Relaxed structures from a DFT study of the L12 Al3Sc(111) / 7 atomic planes of N-terminated rock-salt TiN(111) / L12 Al3Sc(111) junction

They can include metastable forms and reference structures, such as a clean host or a free molecule. Learned potentials proposed many of the starting structures, and made any amorphous part.

The stack (30 Al, 16 N, 10 Sc and 12 Ti atoms), relaxed in r2SCAN under constraints:
68
Lattice="5.848 0 0 -2.924 5.0645 0 0 0 43" pbc="T T F"
Al 1.462 0.844 6.5
Al 4.386 0.844 6.5
Sc 0 3.376 6.5
Al 2.924 3.376 6.5
Al 0 1.688 8.849
Sc 2.924 1.688 8.849
Al -1.462 4.22 8.849
Al 1.462 4.22 8.849
Sc -0.001 0.002 11.238
Al 2.922 0.002 11.208
Al 1.461 2.533 11.209
Al 4.384 2.533 11.208
Al 1.448 0.839 13.577
Al 4.398 0.838 13.578
Sc -0.002 3.379 13.587
Al 2.922 3.395 13.577
Sc 2.922 1.693 15.85
Al -0.001 1.745 16.025
Al -1.417 4.198 16.025
Al 1.414 4.198 16.026
N -0.002 0.004 17.018
N -1.43 2.554 17.158
N 1.427 2.555 17.159
N -0.001 5.03 17.158
Ti 1.472 0.854 18.448
Ti 2.924 3.368 18.449
Ti 4.375 0.855 18.45
Ti -0.002 3.38 18.484
N -0.001 1.685 19.67
N 2.924 1.692 19.658
N -1.468 4.228 19.669
N 1.468 4.228 19.67
Ti 0.003 0.005 20.899
Ti 2.92 0.009 20.907
Ti 1.465 2.531 20.906
Ti 4.382 2.535 20.914
N 4.386 0.855 22.144
N -0.006 3.376 22.143
N 2.93 3.376 22.144
N 1.462 0.848 22.156
Ti 1.464 4.224 23.33
Ti 0.01 1.684 23.363
Ti 2.914 1.686 23.365
Ti -1.463 4.236 23.364
N 1.463 2.575 24.655
N 0.034 5.049 24.654
N 2.891 5.05 24.655
N -1.46 2.536 24.796
Al 4.386 0.795 25.788
Al 0.048 3.407 25.788
Al 2.879 3.406 25.789
Sc 1.464 0.847 25.963
Al -0.013 1.701 28.236
Al 2.938 1.7 28.237
Al -1.461 4.209 28.237
Sc 1.464 4.225 28.227
Al 0.001 0.006 30.605
Al 2.925 0.007 30.605
Sc -1.462 2.538 30.576
Al 1.463 2.538 30.605
Sc 1.462 0.851 32.964
Al 4.386 0.851 32.964
Al 0 3.384 32.964
Al 2.924 3.384 32.964
Al 0 1.695 35.313
Al 2.924 1.695 35.313
Al -1.462 4.228 35.313
Sc 1.462 4.228 35.313

The stack (30 Al, 16 N, 10 Sc and 12 Ti atoms), relaxed in r2SCAN under constraints:
68
Lattice="5.848 0 0 -2.924 5.0645 0 0 0 43" pbc="T T F"
Al 1.462 0.844 6.5
Al 4.386 0.844 6.5
Sc 0 3.376 6.5
Al 2.924 3.376 6.5
Al 0 1.688 8.849
Sc 2.924 1.688 8.849
Al -1.462 4.22 8.849
Al 1.462 4.22 8.849
Sc -0.001 0.002 11.238
Al 2.922 0.005 11.205
Al 1.463 2.532 11.205
Al 4.381 2.532 11.205
Al 1.55 0.899 13.547
Al 4.296 0.897 13.546
Al 2.922 3.277 13.546
Sc -0.004 3.379 13.553
Sc -0.001 0.002 15.772
Al -1.416 2.562 15.969
Al 1.413 2.562 15.968
Al -0.001 5.012 15.969
N 2.923 1.691 16.944
N -0.001 1.726 17.099
N -1.432 4.206 17.099
N 1.43 4.205 17.099
Ti 1.449 0.839 18.384
Ti 4.395 0.839 18.382
Ti -0.002 3.378 18.426
Ti 2.924 3.391 18.383
N -0.002 0.002 19.594
N 2.922 0.01 19.607
N 1.466 2.53 19.607
N 4.377 2.531 19.607
Ti -0.006 1.685 20.846
Ti 2.924 1.689 20.835
Ti 1.463 4.227 20.844
Ti -1.467 4.224 20.852
N 1.46 0.839 22.08
N 4.383 0.847 22.093
N -0.009 3.383 22.08
N 2.928 3.382 22.081
Ti 2.931 0.009 23.3
Ti 5.836 0.009 23.302
Ti 1.46 2.535 23.267
Ti 4.383 2.524 23.301
N 0.03 1.71 24.593
N 2.887 1.709 24.591
N 1.458 4.184 24.592
N -1.466 4.223 24.733
Al 1.459 0.9 25.725
Al 0.043 3.352 25.726
Al 2.874 3.352 25.725
Sc 4.383 0.847 25.9
Al -1.463 2.55 28.174
Sc 1.46 2.533 28.164
Al -2.912 5.057 28.172
Al -0.015 5.058 28.174
Al -0.002 1.688 30.542
Al 2.923 1.687 30.541
Sc -1.463 4.221 30.513
Al 1.46 4.221 30.542
Al 1.462 0.843 32.901
Sc 4.386 0.843 32.901
Al 0 3.375 32.901
Al 2.924 3.375 32.901
Al -1.462 2.531 35.25
Sc 1.462 2.531 35.25
Al -2.924 5.063 35.25
Al 0 5.063 35.25

The stack (30 Al, 16 N, 10 Sc and 12 Ti atoms), relaxed in r2SCAN under constraints:
68
Lattice="5.848 0 0 -2.924 5.0645 0 0 0 43" pbc="T T F"
Al 1.462 0.844 6.5
Al 4.386 0.844 6.5
Sc 0 3.376 6.5
Al 2.924 3.376 6.5
Al 0 1.688 8.849
Sc 2.924 1.688 8.849
Al -1.462 4.22 8.849
Al 1.462 4.22 8.849
Sc -0.001 0.002 11.238
Al 2.922 0.005 11.205
Al 1.463 2.532 11.206
Al 4.381 2.532 11.205
Al 1.55 0.899 13.547
Al 4.296 0.897 13.546
Al 2.922 3.277 13.546
Sc -0.003 3.379 13.553
Sc -0.001 0.002 15.773
Al -1.416 2.562 15.97
Al 1.413 2.561 15.968
Al -0.001 5.012 15.97
N 2.924 1.69 16.944
N -0.001 1.726 17.099
N -1.432 4.205 17.099
N 1.431 4.204 17.099
Ti 1.45 0.839 18.384
Ti 4.395 0.839 18.383
Ti -0.002 3.378 18.426
Ti 2.923 3.391 18.383
N -0.001 0.002 19.595
N 2.922 0.009 19.608
N 1.467 2.53 19.608
N 4.378 2.531 19.607
Ti -0.005 1.685 20.845
Ti 2.925 1.689 20.835
Ti 1.464 4.227 20.843
Ti -1.467 4.224 20.854
N 1.461 0.839 22.08
N 4.383 0.846 22.094
N -0.008 3.382 22.08
N 2.928 3.381 22.081
Ti 2.933 0.009 23.304
Ti 5.835 0.009 23.305
Ti 1.46 2.534 23.262
Ti 4.383 2.522 23.305
N 0.028 1.708 24.589
N 2.89 1.707 24.589
N 1.459 4.187 24.59
N -1.465 4.222 24.744
Al 1.46 0.901 25.718
Al 0.045 3.351 25.72
Al 2.874 3.351 25.718
Sc 4.383 0.846 25.916
Sc 1.462 2.533 28.136
Al -1.463 2.635 28.142
Al -2.838 5.015 28.142
Al -0.091 5.014 28.141
Sc 4.383 0.846 30.449
Al 1.46 0.843 30.482
Al -0.005 3.38 30.482
Al 2.925 3.38 30.483
Al -0.004 1.692 32.839
Al 2.92 1.692 32.839
Sc -1.466 4.224 32.839
Al 1.458 4.224 32.839
Al 2.92 0.004 35.187
Al 5.844 0.004 35.187
Sc 1.458 2.536 35.187
Al 4.382 2.536 35.187

The stack (30 Al, 16 N, 10 Sc and 12 Ti atoms), relaxed in r2SCAN under constraints:
68
Lattice="5.848 0 0 -2.924 5.0645 0 0 0 43" pbc="T T F"
Al 1.462 0.844 6.5
Al 4.386 0.844 6.5
Sc 0 3.376 6.5
Al 2.924 3.376 6.5
Al 0 1.688 8.849
Sc 2.924 1.688 8.849
Al -1.462 4.22 8.849
Al 1.462 4.22 8.849
Sc 0 0.001 11.213
Al -1.459 2.535 11.219
Al 1.457 2.535 11.22
Al -0.002 5.062 11.22
Al 1.433 0.831 13.546
Al 4.414 0.829 13.548
Al 2.923 3.41 13.544
Sc -0.001 3.38 13.658
Sc 2.925 1.694 15.841
Al 0.001 1.732 16.092
Al -1.429 4.211 16.09
Al 1.433 4.212 16.091
N 1.412 0.824 17.148
N 4.44 0.824 17.149
N 2.926 3.446 17.145
N 0.003 3.385 17.233
Ti 0.002 0.008 18.509
Ti 2.925 0.029 18.499
Ti 1.482 2.532 18.502
Ti 4.37 2.533 18.5
N 0.002 1.7 19.715
N 2.925 1.698 19.709
N -1.459 4.228 19.715
N 1.461 4.228 19.715
Ti 0.001 3.389 20.941
Ti 1.474 0.855 20.955
Ti 4.376 0.857 20.954
Ti 2.926 3.377 20.963
N 0.001 0.003 22.187
N 2.925 0.008 22.201
N -1.466 2.546 22.191
N 1.468 2.547 22.19
Ti 0 1.703 23.375
Ti 2.925 1.686 23.411
Ti -1.447 4.234 23.409
Ti 1.449 4.235 23.409
N 1.429 0.872 24.699
N 4.42 0.872 24.7
N 0 3.347 24.704
N 2.924 3.386 24.841
Al 0.001 0.062 25.832
Al -1.416 2.515 25.835
Al 1.416 2.514 25.834
Sc 2.924 0.01 26.009
Sc 0.001 1.695 28.273
Al 2.926 1.711 28.283
Al -1.473 4.22 28.282
Al 1.477 4.219 28.281
Sc 2.927 3.382 30.621
Al 1.464 0.849 30.65
Al 4.388 0.849 30.651
Al 0.002 3.382 30.651
Al 0.004 0.004 33.01
Sc 2.927 0.004 33.01
Al -1.458 2.536 33.01
Al 1.466 2.536 33.01
Sc 0.004 1.692 35.359
Al 2.927 1.692 35.359
Al -1.458 4.224 35.359
Al 1.465 4.224 35.359

The stack (30 Al, 16 N, 10 Sc and 12 Ti atoms), relaxed in r2SCAN under constraints:
68
Lattice="5.848 0 0 -2.924 5.0645 0 0 0 43" pbc="T T F"
Al 1.462 0.844 6.5
Al 4.386 0.844 6.5
Sc 0 3.376 6.5
Al 2.924 3.376 6.5
Al 0 1.688 8.849
Sc 2.924 1.688 8.849
Al -1.462 4.22 8.849
Al 1.462 4.22 8.849
Sc -0.001 0.002 11.239
Al 2.922 0.002 11.209
Al 1.461 2.533 11.21
Al 4.384 2.533 11.209
Al 1.447 0.839 13.578
Al 4.398 0.838 13.58
Sc -0.002 3.379 13.591
Al 2.922 3.395 13.578
Sc 2.921 1.692 15.853
Al -0.002 1.745 16.026
Al -1.417 4.197 16.026
Al 1.412 4.197 16.027
N 5.845 0.003 17.016
N -1.432 2.553 17.16
N 1.428 2.553 17.161
N -0.002 5.031 17.16
Ti 1.466 0.851 18.452
Ti 4.379 0.851 18.452
Ti -0.002 3.38 18.484
Ti 2.922 3.374 18.452
N -0.001 1.683 19.672
N 2.922 1.691 19.661
N -1.471 4.228 19.671
N 1.468 4.228 19.671
Ti -0.001 0.003 20.912
Ti -1.458 2.538 20.907
Ti 1.455 2.539 20.907
Ti -0.001 5.061 20.907
N 1.459 0.846 22.147
N 4.387 0.846 22.147
N 2.923 3.382 22.147
N -0.001 3.379 22.152
Ti -0.001 1.709 23.36
Ti 2.924 1.691 23.355
Ti -1.447 4.214 23.359
Ti 1.445 4.214 23.361
N 0.001 0.003 24.628
N 2.923 0.062 24.718
N 1.512 2.506 24.713
N 4.335 2.506 24.715
Al 1.431 0.829 25.771
Al 4.416 0.828 25.773
Al 2.922 3.412 25.771
Sc -0.002 3.376 26.021
Sc 2.92 5.058 28.205
Al 2.921 0.024 28.319
Al 1.488 2.507 28.313
Al 4.354 2.509 28.315
Al -0.005 1.676 30.643
Sc 2.921 1.679 30.65
Al -1.47 4.213 30.643
Al 1.462 4.213 30.644
Al 1.459 0.834 33.015
Al 4.383 0.834 33.015
Sc -0.003 3.366 33.015
Al 2.921 3.366 33.015
Al 1.459 2.522 35.364
Al 4.383 2.522 35.364
Al -0.003 5.054 35.364
Sc 2.921 5.054 35.364

The stack (30 Al, 16 N, 10 Sc and 12 Ti atoms), relaxed in r2SCAN under constraints:
68
Lattice="5.848 0 0 -2.924 5.0645 0 0 0 43" pbc="T T F"
Al 1.462 0.844 6.5
Al 4.386 0.844 6.5
Sc 0 3.376 6.5
Al 2.924 3.376 6.5
Al 0 1.688 8.849
Sc 2.924 1.688 8.849
Al -1.462 4.22 8.849
Al 1.462 4.22 8.849
Sc -0.001 0.002 11.238
Al 2.922 0.005 11.205
Al 1.463 2.532 11.205
Al 4.381 2.532 11.205
Al 1.55 0.898 13.547
Al 4.296 0.897 13.546
Al 2.922 3.277 13.546
Sc -0.003 3.379 13.553
Sc -0.001 0.002 15.772
Al -1.417 2.561 15.97
Al 1.412 2.562 15.97
Al -0.002 5.013 15.97
N 2.922 1.691 16.946
N -0.002 1.726 17.1
N -1.433 4.206 17.096
N 1.429 4.205 17.1
Ti 1.448 0.837 18.384
Ti 4.394 0.84 18.384
Ti -0.006 3.38 18.426
Ti 2.924 3.394 18.383
N -0.002 0.002 19.595
N 2.919 0.01 19.607
N 1.465 2.531 19.61
N 4.376 2.532 19.608
Ti -0.01 1.683 20.844
Ti 2.927 1.687 20.834
Ti 1.462 4.233 20.842
Ti -1.468 4.225 20.856
N 1.459 0.845 22.081
N 4.382 0.848 22.087
N -0.006 3.381 22.081
N 2.923 3.38 22.082
Ti 2.937 0.013 23.296
Ti 5.828 0.013 23.296
Ti 1.458 2.535 23.287
Ti 4.382 2.517 23.295
N 0.048 1.722 24.649
N 2.868 1.721 24.648
N -1.467 4.223 24.563
N 1.458 4.163 24.652
Al 1.459 0.813 25.705
Al -0.034 3.399 25.706
Al 2.951 3.397 25.706
Sc 4.384 0.85 25.955
Sc -1.462 4.231 28.139
Al 2.895 1.716 28.248
Al 0.027 1.715 28.25
Al 1.461 4.2 28.253
Al 0.004 0.011 30.576
Al 2.92 0.011 30.577
Al -1.462 2.548 30.576
Sc 1.461 2.545 30.584
Al 1.461 0.858 32.947
Sc 4.385 0.858 32.947
Al -0.001 3.39 32.947
Al 2.923 3.39 32.947
Al -0.001 1.702 35.296
Al 2.923 1.702 35.296
Sc -1.463 4.234 35.296
Al 1.461 4.234 35.296

One of the parted halves (15 Al, 16 N, 5 Sc and 12 Ti atoms), relaxed in r2SCAN with the first 8 atoms held:
48
Lattice="5.848 0 0 -2.924 5.0645 0 0 0 43" pbc="T T F"
Al 1.462 0.844 6.5
Al 4.386 0.844 6.5
Sc 0 3.376 6.5
Al 2.924 3.376 6.5
Al 0 1.688 8.849
Sc 2.924 1.688 8.849
Al -1.462 4.22 8.849
Al 1.462 4.22 8.849
Sc -0.001 0.002 11.237
Al 2.922 0.001 11.209
Al -1.463 2.534 11.208
Al 1.46 2.533 11.209
Al 1.446 0.838 13.579
Al 4.399 0.838 13.579
Sc -0.002 3.379 13.589
Al 2.923 3.395 13.578
Sc 2.921 1.692 15.851
Al -0.002 1.745 16.028
Al -1.418 4.198 16.028
Al 1.413 4.197 16.029
N -0.002 0.003 17.015
N -1.432 2.555 17.157
N 1.428 2.554 17.157
N -0.003 5.031 17.159
Ti 1.468 0.854 18.457
Ti 4.375 0.853 18.456
Ti -0.002 3.381 18.489
Ti 2.921 3.371 18.457
N -0.003 1.688 19.672
N 2.922 1.692 19.661
N -1.469 4.227 19.672
N 1.464 4.227 19.672
Ti -0.002 0.004 20.908
Ti 2.922 0.007 20.921
Ti 1.462 2.534 20.921
Ti 4.381 2.535 20.921
N 1.46 0.849 22.065
N 4.383 0.849 22.066
N -0.003 3.381 22.066
N 2.921 3.38 22.065
Ti -0.003 1.693 23.603
Ti 2.921 1.692 23.605
Ti -1.464 4.225 23.603
Ti 1.459 4.225 23.603
N -0.003 0.004 24.407
N 2.921 0.004 24.408
N -1.464 2.537 24.408
N 1.459 2.537 24.408

One of the parted halves (15 Al and 5 Sc atoms), relaxed in r2SCAN with the first 8 atoms held:
20
Lattice="5.848 0 0 -2.924 5.0645 0 0 0 43" pbc="T T F"
Sc 1.462 0.851 32.964
Al 4.386 0.851 32.964
Al 0 3.384 32.964
Al 2.924 3.384 32.964
Al 0 1.695 35.313
Al 2.924 1.695 35.313
Al -1.462 4.228 35.313
Sc 1.462 4.228 35.313
Al 4.391 0.891 25.781
Al -0.034 3.364 25.779
Al 2.961 3.367 25.776
Sc 1.464 0.852 25.93
Al -0.026 1.711 28.209
Al 2.949 1.711 28.212
Al -1.463 4.198 28.213
Sc 1.462 4.228 28.258
Al 0.004 0.01 30.598
Al 2.92 0.01 30.599
Sc -1.462 2.54 30.593
Al 1.462 2.535 30.599
